Relaxed structures from a DFT study of these cases:
- MoCl5 adsorbed on a full inhibitor layer of butanal (bound by butanal → C4H7O* + ½ H2; 5.6 per nm²) on bare TiN(100)
- the reaction MoCl5 → MoCl4* + Cl* at a full inhibitor layer of butanal (bound by butanal → C4H7O* + ½ H2; 5.6 per nm²) on bare TiN(100)
- the reaction [C4H7O]* + MoCl5 → Cl* + [C4H7O]MoCl4* at a full inhibitor layer of butanal (bound by butanal → C4H7O* + ½ H2; 5.6 per nm²) on bare TiN(100)
- MoCl5 adsorbed on a full inhibitor layer of butanal (bound by butanal → C4H7O* + ½ H2; 5.6 per nm²), less one molecule per cell, on bare TiN(100)
- the reaction MoCl5 → MoCl4* + Cl* at a full inhibitor layer of butanal (bound by butanal → C4H7O* + ½ H2; 5.6 per nm²), less one molecule per cell, on bare TiN(100)
- the reaction [C4H7O]* + MoCl5 → Cl* + [C4H7O]MoCl4* at a full inhibitor layer of butanal (bound by butanal → C4H7O* + ½ H2; 5.6 per nm²), less one molecule per cell, on bare TiN(100)

They can include metastable forms and reference structures, such as a clean host or a free molecule. Learned potentials proposed many of the starting structures, and made any amorphous part.

A slab (C40Cl5H70MoN80O10Ti80, net moment 1.8 μB), relaxed in r2SCAN+rVV10 with the first 80 atoms held:
286
Lattice="13.3585 0 0 0 13.3585 0 0 0 30" pbc="T T F"
N 0 0 6
N 6.679 0 6
Ti 4.676 0.668 6
Ti 11.355 0.668 6
N 2.672 1.336 6
N 9.351 1.336 6
Ti 0.668 2.004 6
Ti 7.347 2.004 6
N 5.343 2.672 6
N 12.023 2.672 6
Ti 3.34 3.34 6
Ti 10.019 3.34 6
N 1.336 4.008 6
N 8.015 4.008 6
Ti 6.011 4.676 6
Ti 12.691 4.676 6
N 4.008 5.343 6
N 10.687 5.343 6
Ti 2.004 6.011 6
Ti 8.683 6.011 6
N 0 6.679 6
N 6.679 6.679 6
Ti 4.676 7.347 6
Ti 11.355 7.347 6
N 2.672 8.015 6
N 9.351 8.015 6
Ti 0.668 8.683 6
Ti 7.347 8.683 6
N 5.343 9.351 6
N 12.023 9.351 6
Ti 3.34 10.019 6
Ti 10.019 10.019 6
N 1.336 10.687 6
N 8.015 10.687 6
Ti 6.011 11.355 6
Ti 12.691 11.355 6
N 4.008 12.023 6
N 10.687 12.023 6
Ti 2.004 12.691 6
Ti 8.683 12.691 6
Ti 0 0 8.112
Ti 6.679 0 8.112
N 4.676 0.668 8.112
N 11.355 0.668 8.112
Ti 2.672 1.336 8.112
Ti 9.351 1.336 8.112
N 0.668 2.004 8.112
N 7.347 2.004 8.112
Ti 5.343 2.672 8.112
Ti 12.023 2.672 8.112
N 3.34 3.34 8.112
N 10.019 3.34 8.112
Ti 1.336 4.008 8.112
Ti 8.015 4.008 8.112
N 6.011 4.676 8.112
N 12.691 4.676 8.112
Ti 4.008 5.343 8.112
Ti 10.687 5.343 8.112
N 2.004 6.011 8.112
N 8.683 6.011 8.112
Ti 0 6.679 8.112
Ti 6.679 6.679 8.112
N 4.676 7.347 8.112
N 11.355 7.347 8.112
Ti 2.672 8.015 8.112
Ti 9.351 8.015 8.112
N 0.668 8.683 8.112
N 7.347 8.683 8.112
Ti 5.343 9.351 8.112
Ti 12.023 9.351 8.112
N 3.34 10.019 8.112
N 10.019 10.019 8.112
Ti 1.336 10.687 8.112
Ti 8.015 10.687 8.112
N 6.011 11.355 8.112
N 12.691 11.355 8.112
Ti 4.008 12.023 8.112
Ti 10.687 12.023 8.112
N 2.004 12.691 8.112
N 8.683 12.691 8.112
N 6.677 -0.001 10.238
Ti 4.664 0.645 10.226
Ti 11.369 0.659 10.216
N 2.674 1.339 10.233
N 9.353 1.332 10.244
Ti 0.67 1.985 10.222
Ti 7.35 2.025 10.213
N 5.338 2.665 10.247
N 12.023 2.677 10.226
Ti 3.348 3.363 10.217
Ti 10.004 3.355 10.208
N 1.327 4.003 10.249
Ti 6.015 4.667 10.229
Ti 12.681 4.717 10.211
Ti 2.011 6.002 10.232
Ti 8.709 6.008 10.23
Ti 4.678 7.344 10.226
Ti 11.358 7.354 10.232
Ti 0.632 8.667 10.223
Ti 7.351 8.716 10.233
Ti 3.378 10.039 10.218
Ti 10.031 9.996 10.228
N 1.34 10.675 10.243
Ti 6.004 11.332 10.219
Ti 12.688 11.361 10.227
N 10.682 12.016 10.236
Ti 1.993 12.688 10.226
Ti 8.675 12.671 10.221
N 8.013 4.013 10.266
N 4.012 5.347 10.267
N 10.688 5.352 10.256
N 0.004 6.685 10.278
N 6.691 6.684 10.263
N 2.668 8.023 10.252
N 9.35 8.013 10.274
N 5.347 9.344 10.266
N 12.022 9.352 10.268
N 8.02 10.689 10.267
N 4.006 12.024 10.262
N 0.002 13.354 10.262
Ti 6.668 0.009 12.211
Ti 2.661 1.327 12.217
Ti 12.037 2.65 12.197
N 12.68 4.666 12.237
Ti 1.332 10.694 12.221
Ti 10.691 12.041 12.218
N 4.671 0.675 12.332
N 11.352 0.674 12.328
Ti 9.344 1.336 12.306
N 0.664 1.998 12.331
N 7.33 1.98 12.291
Ti 5.336 2.682 12.315
N 3.308 3.325 12.29
N 10.05 3.335 12.254
Ti 1.332 4.015 12.308
N 6.044 4.678 12.312
N 2.038 6.011 12.31
N 8.675 5.988 12.286
Ti 6.676 6.674 12.274
N 4.68 7.329 12.311
N 11.366 7.353 12.312
Ti 2.685 8.009 12.257
N 0.676 8.69 12.339
N 7.335 8.697 12.286
N 3.323 10.019 12.294
N 10.023 10.037 12.304
N 6.01 11.372 12.302
N 12.693 11.36 12.311
N 2 12.688 12.319
N 8.685 12.711 12.318
Ti 8.021 3.996 12.449
Ti 4.003 5.336 12.477
Ti -0.001 6.692 12.493
Ti 9.372 8.024 12.487
Ti 5.341 9.351 12.515
Ti 10.703 5.328 12.557
Ti 12.033 9.361 12.608
Ti 8.018 10.711 12.561
Ti 4.006 12.021 12.566
Ti 13.352 13.356 12.599
O 8.248 3.592 14.335
O 4.199 5.015 14.348
O 0.224 6.328 14.336
O 9.07 7.932 14.295
O 5.114 9.324 14.328
O 10.754 5.304 14.358
O 11.938 9.377 14.403
O 7.971 10.843 14.381
O 3.928 12.083 14.391
O 13.312 13.276 14.405
H 3.192 7.512 14.53
H 12.789 3.83 14.608
H 3.81 2.406 14.68
C 9.19 2.751 14.693
H 8.161 0.891 14.762
H 6.495 1.433 14.841
C 9.122 1.391 14.797
C 0.481 4.002 14.837
C 5.047 4.097 14.787
C 0.917 5.292 14.786
C 4.82 2.76 14.867
H 10.154 3.216 14.91
C 7.944 7.833 15.003
H 10.335 12.993 15.049
H 1.234 2.007 15.056
H 6.015 4.479 15.11
H 1.921 5.515 15.155
H 7.475 8.787 15.227
H 2.505 13.335 15.175
H 11.189 1.148 15.263
H 7.884 5.741 15.292
C 3.203 8.293 15.301
C 4.202 9.192 15.283
H 0.941 11.024 15.295
H 6.779 12.22 15.338
C 3.372 12.72 15.426
C 10.238 0.646 15.469
C 7.393 6.696 15.469
C 7.459 11.375 15.495
C 5.765 1.816 15.564
C 1.194 2.946 15.623
C 10.62 5.665 15.641
C 11.373 9.605 15.594
H 10.738 10.493 15.633
C 13.311 12.827 15.667
H 2.219 3.265 15.818
H 10.201 6.657 15.778
H 5.184 0.947 15.868
H 4.339 9.885 16.111
C 0.492 11.668 16.053
H 5.387 6.264 16.161
H 1.304 8.637 16.237
H 12.864 0.154 16.38
H 7.19 3.175 16.506
H 11.402 3.913 16.485
C 6.294 6.778 16.487
C 2.254 8.129 16.453
H 1.99 7.073 16.552
H 6.012 7.827 16.611
H 12.173 7.933 16.563
C 10.959 4.886 16.675
C 11.54 8.814 16.659
C 7.709 10.903 16.723
C 3.835 12.649 16.681
H 12.825 2.322 16.795
C 6.494 2.381 16.778
H 8.37 10.045 16.816
H 4.702 12.022 16.869
C 9.996 0.548 16.973
C 0.482 2.701 16.954
H 9.041 0.058 17.171
H 7.071 1.596 17.274
H 9.96 1.545 17.417
H 5.782 2.78 17.503
H 0.409 3.626 17.528
H 0.299 10.171 17.525
C 0.614 11.218 17.466
H 10.779 13.331 17.469
H 2.226 0.281 17.647
H 1.02 1.971 17.558
Cl 3.502 4.747 17.568
H 1.683 11.204 17.707
C 3.294 0.105 17.813
H 3.763 1.1 17.813
H 6.99 5.145 17.752
C 6.746 6.206 17.832
C 2.815 8.588 17.796
H 3.084 9.645 17.801
H 6.74 12.467 17.806
H 3.709 8.01 18.045
H 9.945 8.419 18.001
C 10.843 9.054 17.959
H 10.476 10.085 17.99
C 7.106 11.449 17.978
C 10.759 5.265 18.101
H 10.2 6.204 18.153
H 7.635 6.728 18.197
H 6.222 10.852 18.243
H 12.146 11.961 18.366
H 9.071 3.932 18.454
C 13.227 12.034 18.509
H 0.143 13.092 18.488
H 11.735 5.445 18.568
H 5.959 6.3 18.581
H 2.083 8.419 18.586
H 10.643 3.262 18.922
C 10.041 4.174 18.895
H 8.963 12.006 18.977
Cl 0.934 5.813 19.241
H 12.076 7.727 19.158
C 11.698 8.749 19.186
H 12.561 9.413 19.248
C 8.062 11.421 19.17
C 3.528 12.841 19.186
H 3.066 11.855 19.27
H 8.368 10.397 19.392
H 4.597 12.727 19.378
H 0.094 11.664 19.51
Mo 2.862 4.479 19.74
H 9.876 4.488 19.926
H 3.124 0.124 19.969
Cl 4.754 3.102 20.087
H 11.119 8.87 20.103
H 7.581 11.827 20.06
Cl 1.505 2.794 20.415
Cl 3.587 6.014 21.208

A slab (C40Cl5H70MoN80O10Ti80, net moment 1.9 μB), relaxed in r2SCAN+rVV10 with the first 80 atoms held:
286
Lattice="13.3585 0 0 0 13.3585 0 0 0 30" pbc="T T F"
N 0 0 6
N 6.679 0 6
Ti 4.676 0.668 6
Ti 11.355 0.668 6
N 2.672 1.336 6
N 9.351 1.336 6
Ti 0.668 2.004 6
Ti 7.347 2.004 6
N 5.343 2.672 6
N 12.023 2.672 6
Ti 3.34 3.34 6
Ti 10.019 3.34 6
N 1.336 4.008 6
N 8.015 4.008 6
Ti 6.011 4.676 6
Ti 12.691 4.676 6
N 4.008 5.343 6
N 10.687 5.343 6
Ti 2.004 6.011 6
Ti 8.683 6.011 6
N 0 6.679 6
N 6.679 6.679 6
Ti 4.676 7.347 6
Ti 11.355 7.347 6
N 2.672 8.015 6
N 9.351 8.015 6
Ti 0.668 8.683 6
Ti 7.347 8.683 6
N 5.343 9.351 6
N 12.023 9.351 6
Ti 3.34 10.019 6
Ti 10.019 10.019 6
N 1.336 10.687 6
N 8.015 10.687 6
Ti 6.011 11.355 6
Ti 12.691 11.355 6
N 4.008 12.023 6
N 10.687 12.023 6
Ti 2.004 12.691 6
Ti 8.683 12.691 6
Ti 0 0 8.112
Ti 6.679 0 8.112
N 4.676 0.668 8.112
N 11.355 0.668 8.112
Ti 2.672 1.336 8.112
Ti 9.351 1.336 8.112
N 0.668 2.004 8.112
N 7.347 2.004 8.112
Ti 5.343 2.672 8.112
Ti 12.023 2.672 8.112
N 3.34 3.34 8.112
N 10.019 3.34 8.112
Ti 1.336 4.008 8.112
Ti 8.015 4.008 8.112
N 6.011 4.676 8.112
N 12.691 4.676 8.112
Ti 4.008 5.343 8.112
Ti 10.687 5.343 8.112
N 2.004 6.011 8.112
N 8.683 6.011 8.112
Ti 0 6.679 8.112
Ti 6.679 6.679 8.112
N 4.676 7.347 8.112
N 11.355 7.347 8.112
Ti 2.672 8.015 8.112
Ti 9.351 8.015 8.112
N 0.668 8.683 8.112
N 7.347 8.683 8.112
Ti 5.343 9.351 8.112
Ti 12.023 9.351 8.112
N 3.34 10.019 8.112
N 10.019 10.019 8.112
Ti 1.336 10.687 8.112
Ti 8.015 10.687 8.112
N 6.011 11.355 8.112
N 12.691 11.355 8.112
Ti 4.008 12.023 8.112
Ti 10.687 12.023 8.112
N 2.004 12.691 8.112
N 8.683 12.691 8.112
N 6.678 -0.001 10.238
Ti 4.666 0.652 10.225
Ti 11.368 0.661 10.216
N 2.674 1.34 10.234
N 9.353 1.331 10.245
Ti 0.668 1.983 10.223
Ti 7.35 2.024 10.216
N 5.338 2.666 10.246
N 12.022 2.678 10.227
Ti 3.346 3.363 10.216
Ti 10.004 3.355 10.21
Ti 6.014 4.664 10.231
Ti 12.677 4.717 10.212
Ti 2.013 6.01 10.235
Ti 8.713 6.009 10.229
Ti 4.669 7.343 10.228
Ti 11.356 7.356 10.238
Ti 0.642 8.666 10.227
Ti 7.357 8.716 10.23
Ti 3.372 10.031 10.224
Ti 10.028 9.995 10.231
N 1.339 10.676 10.241
Ti 6.008 11.332 10.219
Ti 12.688 11.36 10.226
N 10.683 12.016 10.236
Ti 1.993 12.691 10.226
Ti 8.675 12.669 10.22
N 1.326 4.006 10.251
N 8.014 4.012 10.264
N 4.011 5.346 10.267
N 10.688 5.352 10.256
N 0.004 6.685 10.278
N 6.69 6.684 10.259
N 2.668 8.023 10.268
N 9.351 8.014 10.273
N 5.348 9.343 10.27
N 12.024 9.351 10.267
N 8.02 10.688 10.268
N 4.008 12.025 10.26
N 0.001 13.355 10.262
Ti 6.673 0.009 12.214
Ti 2.66 1.328 12.219
Ti 12.033 2.653 12.2
N 12.673 4.668 12.229
Ti 1.331 10.701 12.217
Ti 10.692 12.039 12.218
N 4.673 0.683 12.317
N 11.349 0.674 12.328
Ti 9.345 1.329 12.307
N 0.662 1.998 12.334
N 7.327 1.98 12.296
Ti 5.329 2.68 12.317
N 3.307 3.323 12.291
N 10.049 3.334 12.255
Ti 1.331 4.007 12.306
N 6.044 4.678 12.309
N 2.037 6.009 12.311
N 8.681 5.989 12.281
Ti 6.673 6.67 12.259
N 4.679 7.323 12.31
N 11.369 7.349 12.31
Ti 2.688 8.012 12.317
N 0.677 8.692 12.344
N 7.335 8.687 12.301
N 3.324 10.037 12.282
N 10.024 10.04 12.306
N 6.012 11.366 12.308
N 12.694 11.36 12.306
N 2 12.689 12.318
N 8.688 12.707 12.318
Ti 8.03 3.984 12.434
Ti 3.997 5.339 12.47
Ti -0.001 6.687 12.486
Ti 9.362 8.022 12.509
Ti 5.362 9.351 12.478
Ti 4.016 12.032 12.537
Ti 10.697 5.337 12.578
Ti 12.039 9.359 12.607
Ti 8.018 10.711 12.582
Ti 13.346 13.357 12.594
O 8.276 3.598 14.332
O 4.169 4.997 14.341
O 0.212 6.289 14.317
O 9.142 8.002 14.312
O 5.04 9.258 14.317
O 10.705 5.342 14.373
O 11.959 9.368 14.402
O 7.942 10.842 14.394
O 3.965 12.187 14.369
O 13.273 13.255 14.4
H 12.707 3.832 14.54
H 7.484 6.02 14.602
H 8.098 0.897 14.733
C 9.189 2.728 14.703
C 5.017 4.061 14.739
C 9.072 1.369 14.797
C 0.391 3.966 14.824
C 0.871 5.238 14.79
H 3.74 2.376 14.9
C 4.763 2.741 14.936
H 6.031 4.409 14.943
C 3.867 9.179 14.925
H 10.161 3.162 14.961
H 3.574 7.085 14.972
H 2.327 13.27 14.966
H 1.138 1.967 15.1
H 6.771 2.179 15.073
H 10.11 12.89 15.147
H 11.132 0.954 15.167
H 1.857 5.443 15.212
C 3.144 8.063 15.176
H 5.66 0.84 15.349
C 7.335 6.847 15.302
C 8.214 7.862 15.251
H 3.486 10.142 15.275
H 0.965 11.04 15.28
C 3.28 12.86 15.306
H 6.168 11.012 15.4
C 10.153 0.579 15.477
H 10.5 10.269 15.517
C 7.248 11.099 15.513
C 5.842 1.9 15.557
C 11.298 9.525 15.556
C 0.974 2.885 15.678
C 10.881 5.537 15.69
C 13.235 12.778 15.651
H 1.324 8.974 15.867
H 11.856 5.941 15.953
H 5.344 6.542 15.99
H 8.223 8.649 16.002
C 0.461 11.642 16.037
H 1.935 3.207 16.084
H 1.416 7.265 16.182
C 2.009 8.174 16.164
H 8.997 4.854 16.285
H 12.728 0.067 16.357
H 12.378 2.288 16.403
C 6.349 6.65 16.408
C 9.956 5.245 16.613
H 12.33 8.059 16.633
C 3.696 13.014 16.568
C 11.536 8.803 16.655
C 7.824 11.4 16.682
H 8.909 11.459 16.725
C 13.343 2.604 16.81
H 4.655 12.586 16.848
H 6.553 5.684 16.893
C 10.015 0.656 16.997
H 6.078 8.71 17.034
C 6.032 2.123 17.059
H 9.009 0.372 17.31
H 10.189 1.678 17.336
H 6.257 3.173 17.26
H 1.861 0.301 17.411
H 6.869 1.524 17.425
H 13.179 3.507 17.398
C 0.564 11.177 17.447
H 10.725 0 17.503
H 3.138 1.48 17.547
H 0.349 1.828 17.482
Cl 3.487 4.824 17.503
C 6.337 7.74 17.467
H 0.262 10.126 17.494
C 2.931 0.403 17.614
H 5.15 1.873 17.644
C 2.549 8.43 17.574
H 3.106 9.37 17.616
H 1.628 11.176 17.714
H 6.047 11.254 17.844
H 3.226 7.627 17.866
H 7.313 7.835 17.949
H 9.948 8.118 17.861
C 10.703 8.915 17.889
H 10.141 9.853 17.868
C 7.069 11.632 17.952
C 10.168 5.428 18.076
H 6.976 12.708 18.148
H 5.605 7.505 18.241
H 11.114 5.942 18.256
H 1.743 8.457 18.308
H 12.059 11.869 18.305
Cl 0.519 5.77 18.485
H 9.367 6.067 18.473
C 13.134 11.972 18.475
H 0.022 13.036 18.465
H 11.005 3.487 18.558
H 9.234 3.549 18.663
C 10.155 4.108 18.849
H 7.818 9.9 19.031
C 3.262 13.294 19.028
H 4.32 0.099 19.248
H 12.061 7.855 19.212
C 11.488 8.784 19.191
C 7.738 10.98 19.16
H 3.056 12.228 19.153
H 12.191 9.607 19.318
H 8.746 11.377 19.306
Mo 2.425 4.687 19.522
H 13.347 11.605 19.48
H 2.687 0.491 19.768
H 10.229 4.289 19.922
H 10.814 8.784 20.049
Cl 1.062 2.979 20.125
H 7.17 11.173 20.07
Cl 4.29 3.532 20.366
Cl 2.678 6.423 20.921

A slab (C40H70N80O10Ti80), relaxed in r2SCAN+rVV10 with the first 80 atoms held:
280
Lattice="13.3585 0 0 0 13.3585 0 0 0 27.5" pbc="T T F"
N 0 0 6
N 6.679 0 6
Ti 4.676 0.668 6
Ti 11.355 0.668 6
N 2.672 1.336 6
N 9.351 1.336 6
Ti 0.668 2.004 6
Ti 7.347 2.004 6
N 5.343 2.672 6
N 12.023 2.672 6
Ti 3.34 3.34 6
Ti 10.019 3.34 6
N 1.336 4.008 6
N 8.015 4.008 6
Ti 6.011 4.676 6
Ti 12.691 4.676 6
N 4.008 5.343 6
N 10.687 5.343 6
Ti 2.004 6.011 6
Ti 8.683 6.011 6
N 0 6.679 6
N 6.679 6.679 6
Ti 4.676 7.347 6
Ti 11.355 7.347 6
N 2.672 8.015 6
N 9.351 8.015 6
Ti 0.668 8.683 6
Ti 7.347 8.683 6
N 5.343 9.351 6
N 12.023 9.351 6
Ti 3.34 10.019 6
Ti 10.019 10.019 6
N 1.336 10.687 6
N 8.015 10.687 6
Ti 6.011 11.355 6
Ti 12.691 11.355 6
N 4.008 12.023 6
N 10.687 12.023 6
Ti 2.004 12.691 6
Ti 8.683 12.691 6
Ti 0 0 8.112
Ti 6.679 0 8.112
N 4.676 0.668 8.112
N 11.355 0.668 8.112
Ti 2.672 1.336 8.112
Ti 9.351 1.336 8.112
N 0.668 2.004 8.112
N 7.347 2.004 8.112
Ti 5.343 2.672 8.112
Ti 12.023 2.672 8.112
N 3.34 3.34 8.112
N 10.019 3.34 8.112
Ti 1.336 4.008 8.112
Ti 8.015 4.008 8.112
N 6.011 4.676 8.112
N 12.691 4.676 8.112
Ti 4.008 5.343 8.112
Ti 10.687 5.343 8.112
N 2.004 6.011 8.112
N 8.683 6.011 8.112
Ti 0 6.679 8.112
Ti 6.679 6.679 8.112
N 4.676 7.347 8.112
N 11.355 7.347 8.112
Ti 2.672 8.015 8.112
Ti 9.351 8.015 8.112
N 0.668 8.683 8.112
N 7.347 8.683 8.112
Ti 5.343 9.351 8.112
Ti 12.023 9.351 8.112
N 3.34 10.019 8.112
N 10.019 10.019 8.112
Ti 1.336 10.687 8.112
Ti 8.015 10.687 8.112
N 6.011 11.355 8.112
N 12.691 11.355 8.112
Ti 4.008 12.023 8.112
Ti 10.687 12.023 8.112
N 2.004 12.691 8.112
N 8.683 12.691 8.112
N 6.679 -0.001 10.236
Ti 4.668 0.652 10.224
Ti 11.367 0.661 10.218
N 2.674 1.339 10.232
N 9.354 1.332 10.245
Ti 0.668 1.983 10.222
Ti 7.351 2.022 10.217
N 5.339 2.666 10.244
N 12.022 2.677 10.225
Ti 3.346 3.361 10.215
Ti 10.004 3.353 10.209
N 1.327 4.005 10.25
Ti 6.013 4.666 10.234
Ti 12.676 4.712 10.21
Ti 2.014 6.01 10.235
Ti 8.709 6.009 10.227
Ti 4.671 7.343 10.23
Ti 11.353 7.356 10.231
Ti 0.643 8.669 10.225
Ti 7.356 8.713 10.23
Ti 3.372 10.03 10.223
Ti 10.028 9.997 10.229
N 1.34 10.677 10.239
Ti 6.009 11.332 10.217
Ti 12.69 11.362 10.228
N 10.683 12.016 10.235
Ti 1.993 12.69 10.225
Ti 8.677 12.672 10.22
N 8.012 4.013 10.262
N 4.011 5.346 10.265
N 10.688 5.351 10.26
N 0.003 6.684 10.273
N 6.689 6.684 10.256
N 2.668 8.023 10.261
N 9.35 8.014 10.272
N 5.349 9.342 10.271
N 12.024 9.353 10.27
N 8.021 10.688 10.27
N 4.008 12.024 10.261
N 0.001 13.355 10.266
Ti 6.673 0.009 12.212
Ti 2.662 1.327 12.216
Ti 12.033 2.655 12.197
N 12.676 4.659 12.243
Ti 1.332 10.7 12.216
Ti 10.694 12.04 12.217
N 4.673 0.681 12.321
N 11.35 0.674 12.333
Ti 9.346 1.332 12.306
N 0.664 2.001 12.341
N 7.329 1.98 12.301
Ti 5.327 2.683 12.306
N 3.309 3.322 12.292
N 10.048 3.336 12.259
Ti 1.331 4.008 12.293
N 6.038 4.679 12.321
N 2.031 6.009 12.316
N 8.68 5.991 12.28
Ti 6.671 6.671 12.259
N 4.679 7.323 12.312
N 11.364 7.351 12.306
Ti 2.688 8.014 12.299
N 0.676 8.693 12.342
N 7.337 8.688 12.304
N 3.33 10.031 12.286
N 10.026 10.039 12.308
N 6.014 11.365 12.308
N 12.695 11.364 12.315
N 2.001 12.689 12.324
N 8.689 12.709 12.319
Ti 8.024 3.986 12.418
Ti 3.997 5.334 12.449
Ti 13.353 6.688 12.442
Ti 10.692 5.335 12.548
Ti 9.362 8.021 12.494
Ti 5.359 9.349 12.47
Ti 4.018 12.025 12.506
Ti 13.349 0.006 12.584
Ti 12.039 9.357 12.581
Ti 8.018 10.71 12.557
O 8.252 3.616 14.342
O 0.157 6.318 14.308
O 9.151 7.989 14.316
O 5.082 9.266 14.34
O 4.12 5.003 14.364
O 10.683 5.346 14.362
O 11.975 9.366 14.4
O 7.97 10.857 14.388
O 3.986 12.143 14.365
O 13.297 13.326 14.414
H 7.495 5.994 14.641
C 9.186 2.773 14.708
H 12.744 3.824 14.695
H 3.39 7.188 14.723
H 8.17 0.889 14.78
C 9.12 1.411 14.824
C 4.981 4.08 14.757
C 0.859 5.313 14.797
H 3.748 2.352 14.875
C 4.757 2.75 14.937
H 10.152 3.231 14.943
C 0.425 4.034 14.939
H 2.353 13.242 14.937
H 6.77 2.167 14.995
H 5.994 4.437 14.954
C 3.954 9.21 15.013
H 1.87 5.556 15.133
C 3.09 8.169 15.09
H 11.203 1.138 15.208
C 8.187 7.878 15.216
H 10.286 13.008 15.213
H 5.654 0.847 15.331
C 7.314 6.858 15.285
H 0.739 11.01 15.288
C 3.304 12.826 15.281
H 1.194 2.069 15.361
H 10.462 10.297 15.418
H 6.201 11.002 15.401
C 10.249 0.703 15.52
C 5.857 1.905 15.519
H 0.998 7.948 15.514
C 11.268 9.565 15.512
H 3.702 10.133 15.546
C 7.28 11.131 15.497
C 10.868 5.597 15.658
C 13.289 12.888 15.674
C 1.118 3.055 15.835
H 11.82 6.072 15.884
H 5.281 6.646 15.887
H 8.149 8.705 15.924
H 2.135 3.4 16.041
C 1.911 8.274 16.014
C 0.386 11.693 16.06
H 9.033 4.85 16.34
H 1.77 9.328 16.258
H 12.914 0.256 16.392
C 6.27 6.727 16.35
C 3.715 12.999 16.544
C 9.986 5.291 16.618
H 12.261 8.151 16.682
C 11.47 8.897 16.652
C 7.851 11.5 16.651
H 8.932 11.611 16.679
H 4.672 12.578 16.839
H 12.663 2.602 16.945
H 6.42 5.77 16.871
H 6.069 8.817 16.902
C 10.104 0.804 17.038
C 6.116 2.133 17.009
C 0.329 2.932 17.143
H 2.335 6.442 17.128
H 6.326 3.19 17.195
H 1.885 0.364 17.324
H 6.987 1.559 17.335
H 10.166 1.85 17.346
C 2.103 7.494 17.316
H 9.135 0.424 17.364
C 6.252 7.85 17.376
H 3.199 1.501 17.468
H 0.169 10.208 17.545
C 0.529 11.239 17.474
H 10.882 0.244 17.559
C 2.951 0.434 17.554
H 5.266 1.845 17.628
H 0.266 3.902 17.641
H 1.604 11.187 17.701
H 0.79 2.221 17.831
H 9.816 8.275 17.824
C 10.59 9.054 17.848
H 10.05 10.002 17.78
H 6.077 11.339 17.81
H 1.201 7.531 17.934
H 2.93 7.911 17.895
H 7.205 7.916 17.908
C 7.094 11.729 17.92
C 10.238 5.549 18.065
H 5.467 7.679 18.114
H 6.988 12.804 18.119
H 11.195 6.067 18.183
H 12.098 12.039 18.386
H 9.467 6.228 18.454
C 13.181 12.083 18.524
H 0.123 13.132 18.491
H 11.041 3.611 18.628
H 9.287 3.733 18.787
C 10.226 4.278 18.915
H 7.845 10.001 19.004
C 3.221 13.346 18.987
C 7.761 11.082 19.132
H 2.962 12.295 19.129
H 4.281 0.101 19.232
C 11.323 8.959 19.183
H 11.858 8.01 19.267
H 12.053 9.76 19.297
H 8.77 11.478 19.278
H 0.047 11.713 19.526
H 2.648 0.578 19.704
H 10.336 4.512 19.976
H 10.622 9.02 20.019
H 7.192 11.275 20.043
